Relaxed structures: LuCuO2

In LuCuO2, every Cu atom was replaced by K, Rb or Au. Each began in the structure of LuCuO2, and the atoms and the lattice relaxed within its symmetry.

LuCuO2 (R-3m), relaxed in N12 (VASP):
{"group": "R-3m", "cell": {"a": 3.426, "c": 17.048}, "sites": [["Cu", "3b", 0, 0, 0.5], ["Lu", "3a", 0, 0, 0], ["O", "6c", 0, 0, 0.3931]]}

LuKO2 (R-3m), unstable to distortion according to a learned potential, relaxed in HSE06 (VASP):
{"group": "R-3m", "cell": {"a": 3.433, "c": 21.143}, "sites": [["K", "3b", 0, 0, 0.5], ["Lu", "3a", 0, 0, 0], ["O", "6c", 0, 0, 0.3855]]}

LuKO2 (R-3m), unstable to distortion according to a learned potential, relaxed in N12 (VASP):
{"group": "R-3m", "cell": {"a": 3.41, "c": 20.934}, "sites": [["K", "3b", 0, 0, 0.5], ["Lu", "3a", 0, 0, 0], ["O", "6c", 0, 0, 0.3853]]}

LuRbO2 (R-3m), unstable to distortion according to a learned potential, relaxed in N12 (VASP):
{"group": "R-3m", "cell": {"a": 3.428, "c": 21.661}, "sites": [["Lu", "3a", 0, 0, 0], ["O", "6c", 0, 0, 0.3834], ["Rb", "3b", 0, 0, 0.5]]}

LuAuO2 (R-3m), relaxed in N12 (VASP):
{"group": "R-3m", "cell": {"a": 3.45, "c": 18.085}, "sites": [["Au", "3b", 0, 0, 0.5], ["Lu", "3a", 0, 0, 0], ["O", "6c", 0, 0, 0.3883]]}
